Relaxed structures from a DFT study of Mg on Si's site at the 90° Shockley partial in Si (Fd-3m)

They can include metastable forms and reference structures, such as a clean host or a free molecule. Learned potentials proposed many of the starting structures, and made any amorphous part.

The defect in the dipole's cell (MgSi575, charge +1, net moment 1 μB), relaxed in r2SCAN:
576
Lattice="18.8602 -18.9094 0.0129 21.0645 18.9094 -0.0214 0 0 15.3992" pbc="T T T"
Si 19.629 -16.147 0.01
Si 21.819 -15.345 0.014
Si 15.054 -13.001 0.008
Si 21.732 -12.988 0.012
Si 17.279 -12.204 0.012
Si 23.918 -12.16 0.013
Si 10.546 -9.861 0.013
Si 17.259 -9.838 0.011
Si 23.898 -9.818 0.012
Si 19.488 -9.051 0.012
Si 19.528 -6.691 0.014
Si 26.133 -6.701 0.012
Si 28.347 -5.953 0.039
Si 8.261 -5.877 0.008
Si 15.075 -5.896 0.007
Si 21.758 -5.898 0.013
Si 15.178 -3.529 0.007
Si 21.875 -3.541 0.015
Si 3.676 -2.752 0.013
Si 17.456 -2.758 0.01
Si 24.114 -2.746 0.013
Si 17.756 -0.41 0.018
Si 1.067 0.4 0.014
Si 19.999 0.397 0.004
Si 20.266 2.747 0.013
Si 26.984 2.725 0.013
Si 33.973 2.711 0
Si 7.334 2.793 0.001
Si 13.744 2.892 0.018
Si 22.513 3.547 0.017
Si 36.196 3.543 -0.009
Si 15.956 3.597 0.01
Si 16.018 5.931 0.009
Si 22.618 5.905 0.01
Si 29.344 5.85 0.027
Si 31.594 6.644 -0.002
Si 18.227 6.705 0.005
Si 24.859 6.687 0.015
Si 11.64 9.059 -0.01
Si 18.25 9.051 0.002
Si 24.892 9.053 0.005
Si 13.851 9.804 0.02
Si 20.456 9.848 -0.002
Si 27.126 9.838 0.011
Si 20.423 12.203 -0.009
Si 27.104 12.213 -0.003
Si 16.021 12.922 -0.016
Si 22.63 12.998 -0.01
Si 22.533 15.356 -0.016
Si 28.407 -3.614 0.072
Si 3.336 -0.394 0.072
Si 7.624 0.43 0.07
Si 29.283 3.455 0.06
Si 13.831 12.135 0.051
Si 30.61 -2.886 0.153
Si 13.353 0.61 0.266
Si 31.063 -0.64 0.754
Si 11.137 0.615 1.257
Si 33.299 -0.609 1.672
Si 11.725 -3.421 1.807
Si 10.576 2.866 1.761
Si 16.304 -16.147 1.925
Si 18.509 -15.345 1.933
Si 18.412 -12.988 1.933
Si 25.018 -12.958 1.923
Si 13.888 -12.253 1.934
Si 20.622 -12.198 1.935
Si 13.891 -9.859 1.928
Si 20.595 -9.842 1.934
Si 27.185 -9.822 1.911
Si 16.133 -9.061 1.938
Si 29.406 -9.108 1.932
Si 9.43 -9.034 1.94
Si 22.804 -9.042 1.938
Si 29.406 -6.79 1.945
Si 16.173 -6.684 1.942
Si 22.837 -6.692 1.94
Si 9.437 -6.629 1.928
Si 18.422 -5.907 1.941
Si 25.052 -5.911 1.935
Si 11.691 -5.82 1.869
Si 25.144 -3.559 1.946
Si 4.832 -3.527 1.942
Si 18.533 -3.543 1.946
Si 33.749 -2.898 1.921
Si 20.787 -2.75 1.939
Si 14.066 -2.701 1.911
Si 21.047 -0.398 1.937
Si 23.31 0.401 1.91
Si 37.661 0.399 1.864
Si 16.972 2.747 1.938
Si 4.066 2.764 1.929
Si 23.608 2.751 1.942
Si 32.708 3.388 1.927
Si 19.197 3.543 1.94
Si 6.219 3.609 1.903
Si 12.711 3.725 1.923
Si 32.71 5.805 1.918
Si 19.3 5.897 1.931
Si 25.977 5.888 1.94
Si 12.733 6.033 1.931
Si 14.952 6.724 1.934
Si 21.521 6.699 1.933
Si 8.338 6.765 1.864
Si 28.263 9.046 1.938
Si 14.959 9.051 1.941
Si 21.557 9.058 1.926
Si 17.156 9.836 1.927
Si 23.779 9.853 1.926
Si 17.123 12.179 1.921
Si 23.756 12.217 1.919
Si 19.309 12.987 1.913
Si 25.978 13.018 1.921
Si 19.209 15.339 1.901
Si 21.392 16.147 1.903
Si 21.047 18.501 1.894
Si 31.601 -6.033 2.011
Si 27.356 -2.786 1.978
Si 7.057 -2.701 1.953
Si 14.537 -0.373 2.013
Si 27.567 -0.424 1.959
Si 4.467 0.417 1.994
Si 16.759 0.395 1.966
Si 30.359 2.645 2.027
Si 25.889 3.516 1.954
Si 28.237 6.648 1.965
Si 31.588 -3.71 2.083
Si 6.782 -0.336 2.104
Si 29.751 0.345 2.377
Si 11.239 -0.34 3.467
Si 34.277 0.348 3.649
Si 9.463 3.681 3.696
Si 26.087 -9.073 3.843
Si 12.777 -9.025 3.845
Si 12.797 -6.626 3.825
Si 10.664 -2.646 3.756
Si 36.573 -0.418 3.762
Si 1.072 0.405 3.824
Si 33.982 2.71 3.814
Si 13.687 2.78 3.831
Si 36.204 3.538 3.824
Si 9.446 6.005 3.766
Si 18.244 9.028 3.846
Si 20.448 9.837 3.849
Si 20.417 12.193 3.838
Si 27.145 12.268 3.843
Si 22.621 12.99 3.84
Si 22.518 15.347 3.829
Si 18.113 16.145 3.825
Si 19.633 -16.144 3.859
Si 21.821 -15.342 3.865
Si 15.061 -13.006 3.852
Si 21.726 -12.991 3.86
Si 17.284 -12.21 3.858
Si 23.919 -12.195 3.858
Si 10.547 -9.861 3.86
Si 23.887 -9.852 3.859
Si 17.262 -9.845 3.858
Si 19.488 -9.059 3.86
Si 19.525 -6.699 3.862
Si 26.093 -6.746 3.858
Si 28.308 -6.046 3.86
Si 15.061 -5.867 3.866
Si 21.749 -5.904 3.864
Si 8.324 -5.795 3.862
Si 28.329 -3.739 3.877
Si 34.827 -3.617 3.864
Si 15.138 -3.491 3.873
Si 21.855 -3.549 3.866
Si 8.311 -3.38 3.853
Si 3.652 -2.759 3.856
Si 24.08 -2.758 3.867
Si 17.435 -2.744 3.874
Si 3.312 -0.402 3.857
Si 17.729 -0.395 3.933
Si 24.289 -0.402 3.867
Si 13.44 0.423 3.908
Si 19.996 0.398 3.893
Si 26.501 0.376 3.854
Si 20.269 2.749 3.867
Si 26.976 2.707 3.901
Si 7.287 2.894 3.856
Si 15.908 3.539 3.86
Si 22.514 3.549 3.864
Si 29.349 5.837 3.912
Si 16 5.888 3.855
Si 22.624 5.912 3.857
Si 31.602 6.645 3.85
Si 18.212 6.679 3.855
Si 24.866 6.701 3.857
Si 11.641 6.763 3.854
Si 11.64 9.081 3.861
Si 24.906 9.075 3.85
Si 13.861 9.797 3.87
Si 27.144 9.879 3.851
Si 13.852 12.119 3.895
Si 16.025 12.948 3.851
Si 30.465 -2.882 4.008
Si 29.311 3.437 3.973
Si 7.694 0.604 4.122
Si 29.889 -0.638 4.536
Si 9.9 0.605 5.123
Si 27.699 -0.616 5.587
Si 10.44 2.849 5.629
Si 11.717 -3.428 5.742
Si 33.443 -0.435 5.666
Si 37.692 0.401 5.688
Si 8.351 6.745 5.716
Si 19.226 15.342 5.749
Si 21.093 18.511 5.733
Si 16.293 -16.15 5.775
Si 18.501 -15.353 5.785
Si 18.408 -12.994 5.786
Si 25.015 -12.945 5.797
Si 13.939 -12.199 5.777
Si 20.617 -12.206 5.788
Si 20.586 -9.851 5.788
Si 13.917 -9.823 5.768
Si 27.192 -9.832 5.763
Si 22.794 -9.06 5.784
Si 29.399 -9.073 5.794
Si 9.429 -9.035 5.786
Si 16.153 -9.043 5.782
Si 29.401 -6.752 5.802
Si 16.187 -6.676 5.781
Si 22.819 -6.714 5.79
Si 9.437 -6.635 5.784
Si 31.61 -6.023 5.82
Si 18.433 -5.904 5.788
Si 25.029 -5.945 5.784
Si 11.687 -5.825 5.764
Si 25.093 -3.61 5.795
Si 4.813 -3.541 5.776
Si 18.543 -3.546 5.79
Si 27.301 -2.901 5.784
Si 33.711 -2.802 5.76
Si 7.025 -2.702 5.769
Si 14.03 -2.694 5.824
Si 20.793 -2.749 5.795
Si 21.067 -0.4 5.813
Si 4.296 0.409 5.815
Si 23.298 0.411 5.807
Si 16.959 2.744 5.793
Si 4.066 2.774 5.78
Si 23.597 2.76 5.796
Si 19.192 3.535 5.791
Si 25.866 3.54 5.799
Si 32.854 3.519 5.77
Si 6.226 3.629 5.799
Si 12.656 3.577 5.758
Si 12.701 5.922 5.765
Si 19.297 5.893 5.783
Si 25.967 5.907 5.788
Si 32.783 5.893 5.767
Si 14.921 6.669 5.777
Si 21.522 6.69 5.784
Si 28.216 6.694 5.795
Si 14.95 9.002 5.78
Si 21.555 9.051 5.775
Si 28.254 9.074 5.78
Si 17.15 9.804 5.768
Si 23.778 9.843 5.776
Si 17.134 12.146 5.756
Si 23.749 12.208 5.766
Si 19.313 12.984 5.761
Si 25.969 13.005 5.767
Si 21.407 16.15 5.756
Si 31.59 -3.701 5.865
Si 6.511 -0.37 5.881
Si 16.61 0.402 5.865
Si 30.633 2.691 5.867
Si 14.281 -0.334 5.956
Si 31.273 0.381 6.07
Si 9.807 -0.371 7.311
Si 34.831 -3.651 7.646
Si 10.411 -2.677 7.597
Si 36.719 -0.416 7.643
Si 26.772 0.344 7.592
Si 34.519 0.386 7.568
Si 9.459 3.673 7.589
Si 9.436 5.996 7.643
Si 19.627 -16.147 7.715
Si 21.817 -15.346 7.718
Si 15.068 -12.989 7.709
Si 21.73 -12.989 7.714
Si 17.29 -12.197 7.714
Si 23.917 -12.161 7.714
Si 10.552 -9.849 7.712
Si 17.264 -9.832 7.713
Si 23.897 -9.819 7.712
Si 12.789 -9.043 7.695
Si 19.491 -9.049 7.715
Si 26.105 -9.04 7.689
Si 12.822 -6.658 7.676
Si 19.527 -6.688 7.718
Si 26.131 -6.699 7.707
Si 8.26 -5.876 7.708
Si 15.08 -5.891 7.71
Si 21.756 -5.898 7.718
Si 28.345 -5.941 7.724
Si 28.398 -3.597 7.732
Si 8.185 -3.503 7.697
Si 15.182 -3.525 7.712
Si 21.867 -3.539 7.724
Si 3.676 -2.75 7.717
Si 17.462 -2.754 7.72
Si 24.101 -2.746 7.719
Si 17.769 -0.407 7.737
Si 24.462 -0.403 7.669
Si 1.058 0.399 7.728
Si 20.019 0.395 7.737
Si 20.268 2.746 7.721
Si 27.025 2.709 7.68
Si 34.012 2.719 7.697
Si 7.331 2.792 7.7
Si 13.744 2.891 7.72
Si 22.515 3.544 7.726
Si 29.321 3.484 7.703
Si 15.955 3.597 7.713
Si 36.221 3.555 7.693
Si 16.018 5.931 7.71
Si 22.619 5.904 7.714
Si 29.355 5.871 7.697
Si 11.641 6.735 7.685
Si 18.227 6.705 7.706
Si 24.86 6.686 7.717
Si 31.609 6.66 7.688
Si 11.641 9.059 7.692
Si 18.251 9.05 7.701
Si 24.892 9.054 7.706
Si 13.863 9.775 7.7
Si 20.456 9.849 7.699
Si 27.125 9.843 7.71
Si 13.857 12.095 7.702
Si 20.424 12.205 7.69
Si 27.102 12.217 7.697
Si 16.034 12.922 7.668
Si 22.629 13.001 7.693
Si 22.533 15.359 7.688
Si 18.116 16.13 7.668
Si 30.616 -2.885 7.82
Si 3.33 -0.394 7.781
Si 7.619 0.429 7.769
Si 13.352 0.609 7.968
Si 31.149 -0.615 8.204
Si 11.134 0.615 8.955
Si 33.335 -0.647 9.293
Si 11.724 -3.42 9.508
Si 10.575 2.866 9.461
Si 16.304 -16.147 9.638
Si 18.509 -15.345 9.642
Si 18.413 -12.987 9.638
Si 25.018 -12.956 9.624
Si 13.895 -12.245 9.632
Si 20.623 -12.195 9.638
Si 13.896 -9.852 9.628
Si 20.599 -9.838 9.637
Si 27.184 -9.819 9.611
Si 16.137 -9.056 9.64
Si 29.4 -9.097 9.63
Si 9.431 -9.032 9.639
Si 22.809 -9.036 9.639
Si 29.402 -6.772 9.639
Si 16.178 -6.68 9.646
Si 22.846 -6.685 9.641
Si 9.438 -6.628 9.628
Si 18.429 -5.902 9.647
Si 25.063 -5.899 9.634
Si 11.691 -5.819 9.57
Si 4.831 -3.528 9.646
Si 25.166 -3.545 9.643
Si 33.766 -2.933 9.584
Si 14.065 -2.7 9.614
Si 27.651 -0.419 9.63
Si 23.419 0.388 9.643
Si 37.665 0.4 9.612
Si 23.636 2.744 9.638
Si 4.066 2.765 9.632
Si 16.971 2.751 9.643
Si 32.728 3.406 9.607
Si 19.197 3.545 9.643
Si 25.919 3.498 9.632
Si 6.219 3.61 9.605
Si 12.71 3.726 9.623
Si 32.719 5.82 9.612
Si 19.299 5.899 9.633
Si 25.99 5.877 9.63
Si 12.733 6.034 9.632
Si 14.951 6.726 9.635
Si 21.521 6.699 9.634
Si 28.245 6.651 9.646
Si 8.338 6.766 9.565
Si 28.265 9.047 9.631
Si 14.958 9.052 9.639
Si 21.556 9.059 9.627
Si 17.155 9.837 9.624
Si 23.779 9.852 9.627
Si 17.12 12.179 9.615
Si 23.755 12.217 9.621
Si 19.309 12.984 9.616
Si 25.978 13.016 9.624
Si 19.209 15.335 9.601
Si 21.391 16.146 9.612
Si 21.051 18.501 9.629
Si 31.627 -6.117 9.653
Si 31.63 -3.818 9.693
Si 18.544 -3.538 9.655
Si 27.385 -2.772 9.656
Si 7.056 -2.701 9.655
Si 20.804 -2.746 9.655
Si 14.536 -0.372 9.716
Si 21.117 -0.398 9.66
Si 4.465 0.418 9.698
Si 16.756 0.398 9.673
Si 29.812 0.435 9.73
Si 30.38 2.72 9.671
Si 6.781 -0.336 9.806
Si 11.236 -0.34 11.165
Si 34.169 0.305 11.392
Si 9.464 3.682 11.396
Si 26.101 -9.05 11.544
Si 12.777 -9.026 11.545
Si 12.797 -6.626 11.525
Si 10.662 -2.646 11.455
Mg 31.332 -0.521 11.514
Si 36.524 -0.447 11.489
Si 1.082 0.408 11.542
Si 33.938 2.687 11.523
Si 13.686 2.781 11.53
Si 36.177 3.519 11.53
Si 9.446 6.007 11.466
Si 31.601 6.645 11.546
Si 24.874 6.692 11.55
Si 18.239 9.033 11.548
Si 24.91 9.068 11.546
Si 20.413 12.193 11.542
Si 27.147 12.261 11.543
Si 16.019 12.936 11.549
Si 22.619 12.988 11.543
Si 22.515 15.344 11.535
Si 18.102 16.127 11.528
Si 19.637 -16.141 11.565
Si 21.825 -15.336 11.568
Si 15.044 -13.019 11.555
Si 21.732 -12.983 11.562
Si 17.274 -12.218 11.561
Si 23.926 -12.183 11.559
Si 10.549 -9.86 11.56
Si 17.261 -9.85 11.56
Si 23.899 -9.836 11.559
Si 19.49 -9.057 11.562
Si 19.537 -6.695 11.565
Si 26.12 -6.713 11.557
Si 28.331 -5.981 11.561
Si 15.061 -5.868 11.567
Si 21.768 -5.894 11.567
Si 8.324 -5.797 11.562
Si 28.399 -3.646 11.57
Si 34.814 -3.633 11.552
Si 15.138 -3.491 11.574
Si 21.895 -3.537 11.574
Si 8.311 -3.382 11.552
Si 30.593 -2.997 11.591
Si 3.65 -2.761 11.56
Si 17.435 -2.743 11.575
Si 24.137 -2.739 11.58
Si 3.318 -0.403 11.567
Si 17.738 -0.395 11.631
Si 24.472 -0.398 11.611
Si 13.434 0.424 11.606
Si 20.013 0.397 11.588
Si 26.773 0.371 11.644
Si 20.279 2.749 11.564
Si 27.008 2.726 11.593
Si 7.289 2.895 11.555
Si 15.904 3.547 11.562
Si 22.528 3.544 11.557
Si 29.309 3.46 11.641
Si 15.995 5.897 11.56
Si 22.63 5.908 11.554
Si 29.352 5.851 11.598
Si 18.209 6.684 11.555
Si 11.64 6.767 11.553
Si 11.637 9.088 11.558
Si 13.859 9.797 11.573
Si 20.445 9.837 11.551
Si 27.149 9.87 11.551
Si 13.842 12.119 11.594
Si 7.698 0.605 11.821
Si 9.903 0.607 12.823
Si 10.442 2.85 13.329
Si 11.715 -3.43 13.44
Si 33.216 -0.531 13.434
Si 37.658 0.394 13.392
Si 8.353 6.747 13.415
Si 21.076 18.507 13.435
Si 16.279 -16.154 13.476
Si 18.493 -15.353 13.485
Si 18.407 -12.992 13.487
Si 25.018 -12.942 13.496
Si 13.906 -12.233 13.479
Si 20.62 -12.198 13.488
Si 13.9 -9.847 13.468
Si 20.598 -9.838 13.488
Si 27.192 -9.828 13.463
Si 16.141 -9.058 13.481
Si 29.396 -9.069 13.491
Si 9.429 -9.04 13.486
Si 22.811 -9.036 13.484
Si 16.182 -6.687 13.48
Si 22.856 -6.68 13.49
Si 29.393 -6.742 13.502
Si 9.436 -6.639 13.483
Si 31.601 -6.034 13.536
Si 18.431 -5.909 13.485
Si 25.078 -5.89 13.488
Si 11.684 -5.828 13.463
Si 4.816 -3.545 13.475
Si 18.547 -3.549 13.485
Si 25.203 -3.534 13.501
Si 27.451 -2.779 13.518
Si 33.708 -2.849 13.473
Si 7.027 -2.704 13.468
Si 14.026 -2.695 13.521
Si 20.801 -2.749 13.489
Si 28.009 -0.472 13.531
Si 21.092 -0.401 13.498
Si 4.31 0.411 13.515
Si 23.339 0.406 13.489
Si 16.959 2.745 13.488
Si 4.072 2.776 13.479
Si 23.607 2.758 13.492
Si 32.775 3.444 13.48
Si 19.193 3.537 13.483
Si 25.875 3.541 13.495
Si 6.23 3.632 13.499
Si 12.656 3.58 13.456
Si 32.738 5.844 13.469
Si 12.701 5.925 13.463
Si 19.298 5.896 13.48
Si 25.969 5.905 13.487
Si 14.916 6.683 13.484
Si 21.524 6.69 13.478
Si 28.223 6.676 13.504
Si 14.94 9.021 13.495
Si 21.556 9.05 13.473
Si 28.257 9.061 13.484
Si 17.145 9.808 13.473
Si 23.78 9.839 13.472
Si 17.121 12.149 13.464
Si 23.751 12.203 13.464
Si 19.304 12.981 13.465
Si 25.971 13 13.466
Si 19.21 15.337 13.457
Si 21.395 16.147 13.458
Si 31.578 -3.709 13.57
Si 6.52 -0.37 13.58
Si 16.6 0.404 13.553
Si 30.504 2.645 13.573
Si 14.274 -0.335 13.65
Si 30.521 0.273 14.014
Si 9.811 -0.371 15.011
Si 10.412 -2.678 15.297
Si 36.633 -0.425 15.315
Si 34.383 0.37 15.262
Si 9.461 3.674 15.288
Si 9.437 5.997 15.342
Si 12.782 -9.052 15.395
Si 26.106 -9.04 15.389
Si 12.818 -6.665 15.374
Si 34.809 -3.654 15.385
Si 8.186 -3.504 15.396
Si 24.428 -0.401 15.388
Si 26.723 0.37 15.35
Si 11.643 6.736 15.382
Si 18.094 16.13 15.374
